Relaxed surfaces of La2NiCo3B4 (C222)

Miller indices refer to the conventional cell with roughly a = 5.1 Å, b = 10.2 Å, c = 5.1 Å. A slab's termination, or an adsorbate's site, needn't be the most stable one. Unless it was free, the lattice is the bulk crystal's, which may come from another functional.

A (010) slab (12 B, 9 Co, 6 La and 3 Ni atoms), relaxed in r2SCAN:
30
Lattice="5.0195 0 0 0 5.0193 0 0 0 31.3304" pbc="T T F"
La 3.769 1.259 8.145
B 1.233 1.288 9.568
B 3.796 3.745 9.563
Co 0.016 2.528 10.442
Co 2.496 2.528 10.434
Co 0.016 5.009 10.434
Ni 2.493 5.005 10.438
B 3.792 1.286 11.315
B 1.232 3.744 11.361
La 3.76 3.766 13.045
La 1.252 1.256 13.052
B 3.735 1.282 14.772
B 1.278 3.738 14.777
Co 2.509 0 15.665
Ni 5.014 0 15.665
Co 2.508 2.51 15.665
Co 5.014 2.51 15.665
B 1.278 1.282 16.554
B 3.735 3.738 16.558
La 3.76 1.253 18.285
La 1.252 3.763 18.279
B 1.232 1.275 19.97
B 3.792 3.733 20.016
Co 0.016 0.011 20.897
Ni 2.493 0.014 20.893
Co 0.016 2.491 20.888
Co 2.496 2.491 20.896
B 3.796 1.275 21.768
B 1.233 3.731 21.762
La 3.769 3.76 23.185

A (010) slab (12 B, 9 Co, 6 La and 3 Ni atoms), relaxed in r2SCAN with the first 10 atoms held:
30
Lattice="5.0195 0 0 0 5.0193 0 0 0 29.6039" pbc="T T F"
La 3.765 1.254 13.05
La 1.255 3.765 13.05
B 1.228 1.282 14.777
B 3.791 3.737 14.777
Co 0 0 15.665
Ni 2.51 0 15.665
Co 0 2.51 15.665
Co 2.51 2.51 15.665
B 3.791 1.282 16.554
B 1.228 3.737 16.554
La 1.257 1.256 8.002
La 3.763 3.763 8.002
B 3.741 1.279 9.467
B 1.278 3.74 9.467
Co 2.51 0 10.442
Co 0 2.51 10.444
Co 2.51 2.51 10.436
Ni 0 0 10.456
B 1.284 1.285 11.328
B 3.735 3.734 11.328
La 1.255 1.254 18.272
La 3.765 3.766 18.272
B 3.742 1.278 20.047
B 1.277 3.741 20.047
Ni 0 0 20.925
Co 2.51 0 20.898
Co 0 2.51 20.899
Co 2.51 2.51 20.89
B 1.28 1.279 21.602
B 3.739 3.74 21.602

A (131) slab (20 B, 15 Co, 10 La and 5 Ni atoms), relaxed in r2SCAN with the first 14 atoms held:
50
Lattice="7.0985 0 0 -1.7744 7.4631 0 0 0 26.8329" pbc="T T F"
Ni 0 0 11.551
Co 3.549 0 11.551
Co 0 6.197 12.795
Co 3.549 6.197 12.795
La 1.774 1.833 13.416
La 5.324 1.832 13.417
B -0.038 4.309 13.404
B 3.588 4.308 13.405
B 1.774 6.847 13.402
B 5.325 6.793 13.455
Ni 1.775 4.931 14.038
Co 5.324 4.931 14.038
Co 0 3.665 15.282
Co 3.549 3.665 15.282
Co 1.796 3.935 8.064
Co 5.302 3.933 8.058
B 0 4.527 8.475
B 3.55 4.581 8.499
La 1.775 6.989 8.499
La 5.323 7.008 8.505
B 1.742 2.071 8.562
B 5.356 2.07 8.559
Co 0 2.618 9.11
Ni 3.549 2.575 9.102
Co 1.768 1.287 10.337
Co 5.33 1.286 10.333
B -0.002 1.928 10.941
La 1.776 4.376 10.93
La 5.322 4.383 10.924
B 0.037 6.834 10.881
B 3.513 6.838 10.882
B 3.551 1.872 10.987
B 0.034 1.764 15.872
B 3.516 1.769 15.873
B 5.323 4.31 15.921
La 0.003 6.751 15.883
La 3.549 6.755 15.906
B 1.776 4.267 15.981
Co 1.775 2.382 16.496
Ni 5.324 2.384 16.502
Co -0.012 1.084 17.736
Co 3.562 1.086 17.736
B 1.775 1.608 18.248
B 5.325 1.598 18.335
La 0.002 4.131 18.326
La 3.546 4.142 18.34
B 1.806 6.605 18.325
B 5.296 6.607 18.328
Ni 0.001 7.189 18.741
Co 3.551 7.188 18.79

A (041) slab (20 B, 15 Co, 10 La and 5 Ni atoms), relaxed in r2SCAN with the first 20 atoms held:
50
Lattice="5.0195 0 0 -2.5097 11.3193 0 0 0 26.8767" pbc="T T F"
B -1.281 5.999 11.324
Ni 0 4.451 11.52
Co 2.51 4.451 11.52
B 3.738 2.903 11.715
La 1.255 11.223 12.099
B 1.281 8.176 12.458
Co 0 6.677 12.679
Co 2.51 6.677 12.679
B 1.281 5.178 12.9
La 1.255 2.131 13.259
B -1.281 10.451 13.643
Ni 0 8.903 13.839
Co 2.51 8.903 13.839
B -1.281 7.355 14.034
La 3.765 4.355 14.418
B 3.791 1.308 14.778
Co 0 11.128 14.999
Co 2.51 11.128 14.999
B 1.281 9.629 15.219
La 1.255 6.582 15.579
B -1.216 10.35 8.082
Co 0.038 8.958 8.209
Co 2.49 8.991 8.218
B -1.263 7.593 8.465
La 3.765 4.368 8.738
B 3.745 1.443 9.175
Ni -2.506 11.31 9.191
Co 0.016 11.289 9.219
B 1.238 9.738 9.493
La 1.256 6.738 9.802
B 1.279 3.803 10.06
Co 0.018 2.245 10.349
Co 2.488 2.242 10.349
B 1.278 0.736 10.534
La -1.261 9.009 10.949
B 1.232 3.553 15.987
Co -0.004 2.018 16.169
Ni 2.515 2.014 16.155
B 1.229 0.455 16.461
La -1.255 8.836 16.712
B -1.246 5.805 17.04
Co 2.548 4.248 17.313
Co -0.032 4.263 17.308
B 3.79 2.668 17.602
La 1.256 10.99 17.773
B 1.193 7.997 18.064
Co 0.003 6.578 18.299
Ni 2.506 6.592 18.31
B 1.244 5.148 18.433
La 1.255 2.323 18.889

A (130) slab (16 B, 12 Co, 8 La and 4 Ni atoms), relaxed in r2SCAN with the first 20 atoms held:
40
Lattice="5.0193 0 0 0 9.1675 0 0 0 25.693" pbc="T T F"
Ni 0 0 10.685
Co 2.51 0 10.685
B 3.737 1.559 10.684
La 3.765 4.584 10.685
B 3.737 7.608 10.686
La 1.254 2.523 12.117
B 1.282 5.59 12.088
Co 0 7.106 12.117
Co 2.51 7.106 12.117
B 1.282 8.622 12.146
La 3.765 0.461 13.549
B 3.737 3.486 13.55
Ni 0 5.045 13.549
Co 2.51 5.045 13.549
B 3.737 6.604 13.547
B 1.282 1.468 14.951
Co 0 2.984 14.98
Co 2.51 2.984 14.98
B 1.282 4.5 15.009
La 1.254 7.568 14.98
La 3.755 8.975 7.929
B 3.755 2.793 8.027
Co 2.524 4.251 7.995
Ni 5.014 4.26 7.98
B 3.706 5.707 8.032
B 1.281 0.491 9.167
Co 0.029 2.061 9.259
Co 2.487 2.073 9.261
B 1.267 3.626 9.329
La 1.251 6.681 9.26
B 3.75 8.47 16.312
Co 2.538 0.907 16.41
Ni 4.993 0.911 16.399
La 3.765 5.479 16.415
B 3.746 2.531 16.46
B 1.247 6.503 17.633
B 1.287 0.149 17.66
La 1.26 3.187 17.723
Co 2.537 7.898 17.681
Co 5.003 7.927 17.676
